Relaxed structures from a DFT study of CF3C(O)CC(CF3)O adsorbed on Rh(211)

They can include metastable forms and reference structures, such as a clean host or a free molecule. Learned potentials proposed many of the starting structures, and made any amorphous part.

A slab (C5F6O2Rh120), relaxed in rev-vdW-DF2 with the first 60 atoms held:
133
Lattice="13.4753 0 0 -2.6951 13.2031 0 0 0 25" pbc="T T F"
Rh 6.738 0 6
Rh -0.27 1.32 6
Rh 6.199 2.641 6
Rh -0.808 3.961 6
Rh 5.66 5.281 6
Rh -1.347 6.601 6
Rh 5.121 7.922 6
Rh -1.887 9.242 6
Rh 4.582 10.562 6
Rh -2.426 11.883 6
Rh 2.156 0.44 6.778
Rh 8.624 1.76 6.778
Rh 1.617 3.081 6.778
Rh 8.085 4.401 6.778
Rh 1.078 5.721 6.778
Rh 7.546 7.042 6.778
Rh 0.539 8.362 6.778
Rh 7.007 9.682 6.778
Rh 0 11.002 6.778
Rh 6.468 12.323 6.778
Rh 11.05 0.88 7.556
Rh 4.043 2.2 7.556
Rh 10.511 3.521 7.556
Rh 3.504 4.841 7.556
Rh 9.972 6.161 7.556
Rh 2.965 7.482 7.556
Rh 9.433 8.802 7.556
Rh 2.426 10.122 7.556
Rh 8.894 11.443 7.556
Rh 1.887 12.763 7.556
Rh 0 0 8.334
Rh 6.468 1.32 8.334
Rh -0.539 2.641 8.334
Rh 5.929 3.961 8.334
Rh -1.078 5.281 8.334
Rh 5.39 6.601 8.334
Rh -1.617 7.922 8.334
Rh 4.851 9.242 8.334
Rh -2.156 10.562 8.334
Rh 4.312 11.883 8.334
Rh 8.894 0.44 9.112
Rh 1.887 1.76 9.112
Rh 8.355 3.081 9.112
Rh 1.347 4.401 9.112
Rh 7.816 5.721 9.112
Rh 0.808 7.042 9.112
Rh 7.277 8.362 9.112
Rh 0.27 9.682 9.112
Rh 6.738 11.002 9.112
Rh -0.269 12.323 9.112
Rh 4.312 0.88 9.89
Rh 10.78 2.2 9.89
Rh 3.773 3.521 9.89
Rh 10.241 4.841 9.89
Rh 3.234 6.161 9.89
Rh 9.702 7.482 9.89
Rh 2.695 8.802 9.89
Rh 9.163 10.122 9.89
Rh 2.156 11.443 9.89
Rh 8.624 12.763 9.89
Rh 6.182 2.64 10.65
Rh 12.648 3.953 10.643
Rh 4.571 10.561 10.645
Rh 11.022 11.883 10.642
Rh 13.182 1.299 10.686
Rh 5.642 5.282 10.652
Rh 12.102 6.598 10.668
Rh 5.099 7.922 10.653
Rh 11.565 9.227 10.653
Rh 4.02 13.198 10.651
Rh 2.123 0.43 11.402
Rh 8.589 1.752 11.396
Rh 1.587 3.073 11.391
Rh 8.05 4.402 11.4
Rh 1.044 5.716 11.392
Rh 7.514 7.043 11.399
Rh 0.512 8.362 11.399
Rh 6.973 9.678 11.407
Rh -0.04 10.99 11.406
Rh 6.435 12.315 11.395
Rh 11.033 0.883 12.179
Rh 4.044 2.203 12.171
Rh 10.508 3.521 12.174
Rh 3.507 4.846 12.174
Rh 9.962 6.154 12.177
Rh 2.965 7.486 12.175
Rh 9.414 8.796 12.163
Rh 2.397 10.115 12.18
Rh 8.879 11.441 12.173
Rh 1.893 12.759 12.172
Rh 6.462 1.337 13.025
Rh -0.536 2.648 13.031
Rh 5.929 3.965 13.032
Rh -1.069 5.26 13.019
Rh 5.394 6.602 13.025
Rh -1.569 7.886 13.024
Rh 4.84 9.247 13.035
Rh -2.137 10.59 13.01
Rh 4.295 11.889 13.024
Rh 0.036 0.015 13.076
Rh 8.881 0.44 13.692
Rh 1.897 1.781 13.699
Rh 8.329 3.084 13.688
Rh 1.345 4.396 13.695
Rh 7.823 5.754 13.703
Rh 0.837 7.021 13.694
Rh 7.273 8.379 13.708
Rh 6.691 11.005 13.694
Rh -0.216 12.342 13.708
Rh 0.194 9.677 13.84
Rh 4.286 0.891 14.414
Rh 10.704 2.213 14.409
Rh 3.731 3.519 14.413
Rh 10.181 4.816 14.412
Rh 3.201 6.145 14.414
Rh 9.634 7.474 14.449
Rh 2.65 8.788 14.415
Rh 2.116 11.428 14.418
Rh 8.492 12.762 14.437
Rh 9.156 10.123 14.482
C 11.191 10.411 15.021
O 11.662 8.045 15.105
O 10.397 12.719 15.279
C -1.357 9.317 15.391
C 10.453 11.436 15.71
F 0.419 8.426 16.734
C -0.612 9.313 16.734
F -0.105 10.536 17.02
C 10.026 11.338 17.182
F 8.96 12.143 17.421
F 9.662 10.078 17.515
F -1.416 8.949 17.76
F 11.012 11.728 18.018

A slab (C5F6O2Rh120), relaxed in rev-vdW-DF2 with the first 60 atoms held:
133
Lattice="13.4753 0 0 -2.6951 13.2031 0 0 0 25" pbc="T T F"
Rh 6.738 0 6
Rh -0.27 1.32 6
Rh 6.199 2.641 6
Rh -0.808 3.961 6
Rh 5.66 5.281 6
Rh -1.347 6.601 6
Rh 5.121 7.922 6
Rh -1.887 9.242 6
Rh 4.582 10.562 6
Rh -2.426 11.883 6
Rh 2.156 0.44 6.778
Rh 8.624 1.76 6.778
Rh 1.617 3.081 6.778
Rh 8.085 4.401 6.778
Rh 1.078 5.721 6.778
Rh 7.546 7.042 6.778
Rh 0.539 8.362 6.778
Rh 7.007 9.682 6.778
Rh 0 11.002 6.778
Rh 6.468 12.323 6.778
Rh 11.05 0.88 7.556
Rh 4.043 2.2 7.556
Rh 10.511 3.521 7.556
Rh 3.504 4.841 7.556
Rh 9.972 6.161 7.556
Rh 2.965 7.482 7.556
Rh 9.433 8.802 7.556
Rh 2.426 10.122 7.556
Rh 8.894 11.443 7.556
Rh 1.887 12.763 7.556
Rh 0 0 8.334
Rh 6.468 1.32 8.334
Rh -0.539 2.641 8.334
Rh 5.929 3.961 8.334
Rh -1.078 5.281 8.334
Rh 5.39 6.601 8.334
Rh -1.617 7.922 8.334
Rh 4.851 9.242 8.334
Rh -2.156 10.562 8.334
Rh 4.312 11.883 8.334
Rh 8.894 0.44 9.112
Rh 1.887 1.76 9.112
Rh 8.355 3.081 9.112
Rh 1.347 4.401 9.112
Rh 7.816 5.721 9.112
Rh 0.808 7.042 9.112
Rh 7.277 8.362 9.112
Rh 0.27 9.682 9.112
Rh 6.738 11.002 9.112
Rh -0.269 12.323 9.112
Rh 4.312 0.88 9.89
Rh 10.78 2.2 9.89
Rh 3.773 3.521 9.89
Rh 10.241 4.841 9.89
Rh 3.234 6.161 9.89
Rh 9.702 7.482 9.89
Rh 2.695 8.802 9.89
Rh 9.163 10.122 9.89
Rh 2.156 11.443 9.89
Rh 8.624 12.763 9.89
Rh 6.715 0 10.648
Rh 6.181 2.642 10.65
Rh 12.647 3.953 10.647
Rh 12.104 6.59 10.642
Rh 4.56 10.559 10.648
Rh 13.181 1.299 10.682
Rh 5.642 5.283 10.654
Rh 5.101 7.92 10.652
Rh 11.562 9.243 10.653
Rh 11.024 11.867 10.675
Rh 2.121 0.429 11.399
Rh 8.589 1.758 11.394
Rh 1.584 3.07 11.392
Rh 8.054 4.406 11.398
Rh 1.044 5.71 11.39
Rh 7.518 7.046 11.399
Rh 0.504 8.355 11.389
Rh 6.973 9.681 11.404
Rh -0.048 10.991 11.407
Rh 6.434 12.317 11.391
Rh 11.038 0.887 12.176
Rh 4.044 2.206 12.171
Rh 10.505 3.53 12.177
Rh 3.502 4.843 12.173
Rh 9.967 6.173 12.186
Rh 2.963 7.478 12.171
Rh 9.43 8.799 12.178
Rh 2.425 10.118 12.173
Rh 8.879 11.44 12.175
Rh 1.888 12.763 12.172
Rh 6.457 1.343 13.024
Rh -0.538 2.646 13.03
Rh 5.933 3.971 13.033
Rh -1.071 5.276 13.032
Rh 5.391 6.598 13.034
Rh -1.597 7.904 12.966
Rh 4.847 9.238 13.025
Rh 4.293 11.901 13.012
Rh 0.042 0.001 13.071
Rh -2.109 10.541 13.193
Rh 8.869 0.45 13.684
Rh 1.901 1.778 13.698
Rh 8.331 3.089 13.689
Rh 1.338 4.399 13.693
Rh 7.826 5.755 13.697
Rh 0.811 7.029 13.69
Rh 7.258 8.37 13.703
Rh 0.309 9.654 13.706
Rh 6.67 11.019 13.69
Rh -0.218 12.332 13.705
Rh 4.281 0.882 14.415
Rh 10.703 2.22 14.407
Rh 3.728 3.522 14.412
Rh 10.183 4.824 14.412
Rh 3.188 6.144 14.412
Rh 2.67 8.775 14.413
Rh 2.135 11.43 14.415
Rh 8.453 12.775 14.439
Rh 9.726 7.481 14.472
Rh 9.034 10.119 14.459
C 10.924 10.439 15.226
O 10.346 12.829 15.298
C 10.278 11.588 15.797
O 11.021 8.148 15.956
C 11.461 9.333 15.999
F 0.101 8.634 16.87
C -0.891 9.54 17.041
F -0.352 10.777 16.96
C 9.801 11.602 17.256
F 8.708 12.388 17.408
F 9.477 10.361 17.691
F 10.762 12.091 18.072
F -1.373 9.376 18.291

A slab (C5F6O2Rh120), relaxed in rev-vdW-DF2 with the first 60 atoms held:
133
Lattice="13.4753 0 0 -2.6951 13.2031 0 0 0 25" pbc="T T F"
Rh 6.738 0 6
Rh -0.27 1.32 6
Rh 6.199 2.641 6
Rh -0.808 3.961 6
Rh 5.66 5.281 6
Rh -1.347 6.601 6
Rh 5.121 7.922 6
Rh -1.887 9.242 6
Rh 4.582 10.562 6
Rh -2.426 11.883 6
Rh 2.156 0.44 6.778
Rh 8.624 1.76 6.778
Rh 1.617 3.081 6.778
Rh 8.085 4.401 6.778
Rh 1.078 5.721 6.778
Rh 7.546 7.042 6.778
Rh 0.539 8.362 6.778
Rh 7.007 9.682 6.778
Rh 0 11.002 6.778
Rh 6.468 12.323 6.778
Rh 11.05 0.88 7.556
Rh 4.043 2.2 7.556
Rh 10.511 3.521 7.556
Rh 3.504 4.841 7.556
Rh 9.972 6.161 7.556
Rh 2.965 7.482 7.556
Rh 9.433 8.802 7.556
Rh 2.426 10.122 7.556
Rh 8.894 11.443 7.556
Rh 1.887 12.763 7.556
Rh 0 0 8.334
Rh 6.468 1.32 8.334
Rh -0.539 2.641 8.334
Rh 5.929 3.961 8.334
Rh -1.078 5.281 8.334
Rh 5.39 6.601 8.334
Rh -1.617 7.922 8.334
Rh 4.851 9.242 8.334
Rh -2.156 10.562 8.334
Rh 4.312 11.883 8.334
Rh 8.894 0.44 9.112
Rh 1.887 1.76 9.112
Rh 8.355 3.081 9.112
Rh 1.347 4.401 9.112
Rh 7.816 5.721 9.112
Rh 0.808 7.042 9.112
Rh 7.277 8.362 9.112
Rh 0.27 9.682 9.112
Rh 6.738 11.002 9.112
Rh -0.269 12.323 9.112
Rh 4.312 0.88 9.89
Rh 10.78 2.2 9.89
Rh 3.773 3.521 9.89
Rh 10.241 4.841 9.89
Rh 3.234 6.161 9.89
Rh 9.702 7.482 9.89
Rh 2.695 8.802 9.89
Rh 9.163 10.122 9.89
Rh 2.156 11.443 9.89
Rh 8.624 12.763 9.89
Rh 6.717 0.001 10.65
Rh 11.569 9.239 10.648
Rh 11.046 11.885 10.649
Rh 13.192 1.314 10.658
Rh 6.175 2.636 10.652
Rh 12.647 3.958 10.651
Rh 5.637 5.28 10.651
Rh 12.107 6.599 10.652
Rh 5.088 7.926 10.678
Rh 4.562 10.562 10.675
Rh 2.134 0.431 11.394
Rh 8.592 1.747 11.396
Rh 1.581 3.072 11.391
Rh 8.047 4.386 11.388
Rh 1.043 5.716 11.395
Rh 7.508 7.035 11.386
Rh 0.508 8.357 11.394
Rh 6.952 9.665 11.383
Rh -0.026 10.995 11.394
Rh 6.441 12.323 11.379
Rh 11.045 0.876 12.188
Rh 4.032 2.199 12.176
Rh 10.501 3.512 12.173
Rh 3.496 4.843 12.175
Rh 9.964 6.16 12.166
Rh 2.961 7.497 12.194
Rh 9.424 8.813 12.172
Rh 2.424 10.117 12.182
Rh 8.906 11.467 12.177
Rh 1.901 12.749 12.193
Rh 13.44 0.006 13.046
Rh 6.46 1.331 13.008
Rh 12.932 2.64 13.038
Rh 5.919 3.968 13.039
Rh 12.381 5.272 13.026
Rh 5.386 6.602 13.037
Rh 11.853 7.919 13.033
Rh -2.159 10.579 13.028
Rh 4.328 11.903 13.136
Rh 4.833 9.226 13.344
Rh 6.783 10.948 13.644
Rh 1.862 1.75 13.688
Rh 8.329 3.086 13.69
Rh 1.324 4.397 13.685
Rh 7.799 5.704 13.689
Rh 0.775 7.039 13.689
Rh 7.287 8.309 13.684
Rh 0.208 9.671 13.681
Rh -0.278 12.312 13.688
Rh 8.871 0.478 13.768
Rh 4.233 0.878 14.412
Rh 10.737 2.245 14.419
Rh 3.704 3.507 14.409
Rh 10.181 4.84 14.406
Rh 3.158 6.131 14.412
Rh 9.658 7.454 14.402
Rh 9.147 10.081 14.407
Rh 2.568 8.718 14.489
Rh 2.074 11.462 14.465
Rh 8.527 12.739 14.489
C 5.334 11.482 14.921
C 4.695 10.203 15.346
O 3.331 10.248 15.649
C 5.946 12.656 15.652
O 7.23 12.558 16.067
F 6.48 0.189 16.426
F 6.689 9.282 16.388
C 5.346 9.435 16.519
C 7.815 0.232 16.69
F 4.816 8.198 16.673
F 8.174 1.539 16.753
F 5.141 10.107 17.675
F 5.293 12.92 17.926

A slab (C5F6O2Rh120), relaxed in rev-vdW-DF2 with the first 60 atoms held:
133
Lattice="13.4753 0 0 -2.6951 13.2031 0 0 0 25" pbc="T T F"
Rh 6.738 0 6
Rh -0.27 1.32 6
Rh 6.199 2.641 6
Rh -0.808 3.961 6
Rh 5.66 5.281 6
Rh -1.347 6.601 6
Rh 5.121 7.922 6
Rh -1.887 9.242 6
Rh 4.582 10.562 6
Rh -2.426 11.883 6
Rh 2.156 0.44 6.778
Rh 8.624 1.76 6.778
Rh 1.617 3.081 6.778
Rh 8.085 4.401 6.778
Rh 1.078 5.721 6.778
Rh 7.546 7.042 6.778
Rh 0.539 8.362 6.778
Rh 7.007 9.682 6.778
Rh 0 11.002 6.778
Rh 6.468 12.323 6.778
Rh 11.05 0.88 7.556
Rh 4.043 2.2 7.556
Rh 10.511 3.521 7.556
Rh 3.504 4.841 7.556
Rh 9.972 6.161 7.556
Rh 2.965 7.482 7.556
Rh 9.433 8.802 7.556
Rh 2.426 10.122 7.556
Rh 8.894 11.443 7.556
Rh 1.887 12.763 7.556
Rh 0 0 8.334
Rh 6.468 1.32 8.334
Rh -0.539 2.641 8.334
Rh 5.929 3.961 8.334
Rh -1.078 5.281 8.334
Rh 5.39 6.601 8.334
Rh -1.617 7.922 8.334
Rh 4.851 9.242 8.334
Rh -2.156 10.562 8.334
Rh 4.312 11.883 8.334
Rh 8.894 0.44 9.112
Rh 1.887 1.76 9.112
Rh 8.355 3.081 9.112
Rh 1.347 4.401 9.112
Rh 7.816 5.721 9.112
Rh 0.808 7.042 9.112
Rh 7.277 8.362 9.112
Rh 0.27 9.682 9.112
Rh 6.738 11.002 9.112
Rh -0.269 12.323 9.112
Rh 4.312 0.88 9.89
Rh 10.78 2.2 9.89
Rh 3.773 3.521 9.89
Rh 10.241 4.841 9.89
Rh 3.234 6.161 9.89
Rh 9.702 7.482 9.89
Rh 2.695 8.802 9.89
Rh 9.163 10.122 9.89
Rh 2.156 11.443 9.89
Rh 8.624 12.763 9.89
Rh 6.176 2.631 10.642
Rh 4.562 10.558 10.642
Rh 4.022 13.198 10.649
Rh 13.187 1.32 10.653
Rh 12.648 3.959 10.654
Rh 5.638 5.28 10.651
Rh 12.105 6.599 10.652
Rh 5.102 7.903 10.67
Rh 11.573 9.24 10.651
Rh 11.03 11.88 10.651
Rh 2.123 0.439 11.395
Rh 8.592 1.754 11.39
Rh 1.59 3.082 11.398
Rh 8.052 4.396 11.393
Rh 1.048 5.716 11.401
Rh 7.497 7.039 11.43
Rh 0.505 8.354 11.395
Rh 6.974 9.671 11.398
Rh -0.035 10.998 11.393
Rh 6.435 12.316 11.389
Rh 11.049 0.883 12.174
Rh 4.037 2.204 12.182
Rh 10.513 3.521 12.174
Rh 3.505 4.847 12.181
Rh 9.965 6.16 12.177
Rh 2.958 7.482 12.187
Rh 9.404 8.795 12.192
Rh 2.419 10.123 12.173
Rh 8.89 11.444 12.17
Rh 1.88 12.767 12.175
Rh 13.473 0.001 13.031
Rh 6.473 1.317 13.032
Rh -0.534 2.643 13.036
Rh 5.944 3.94 12.974
Rh -1.069 5.29 13.034
Rh 11.841 7.932 13.023
Rh 4.832 9.267 12.979
Rh 11.316 10.566 13.031
Rh 4.308 11.889 13.033
Rh 5.418 6.572 13.188
Rh 8.881 0.439 13.691
Rh 1.883 1.77 13.691
Rh 8.359 3.072 13.693
Rh 1.338 4.411 13.709
Rh 7.848 5.693 13.711
Rh 0.786 7.049 13.704
Rh 0.244 9.678 13.686
Rh 6.728 11.024 13.681
Rh -0.29 12.325 13.69
Rh 7.254 8.384 13.768
Rh 4.254 0.848 14.409
Rh 10.732 2.182 14.412
Rh 3.752 3.496 14.436
Rh 10.215 4.819 14.418
Rh 3.175 6.193 14.45
Rh 9.678 7.471 14.419
Rh 2.625 8.818 14.414
Rh 9.131 10.134 14.413
Rh 2.089 11.434 14.406
Rh 8.574 12.762 14.41
C 5.116 6.376 15.334
O 6.228 8.516 15.609
O 4.899 4.051 15.989
C 5.401 7.649 15.982
C 5.457 5.195 16.08
F 7.376 4.124 17
F 3.834 9.12 17.038
C 6.543 5.171 17.181
F 7.297 6.297 17.201
C 4.648 8.05 17.279
F 3.879 7.05 17.752
F 5.51 8.414 18.243
F 5.977 5.039 18.402
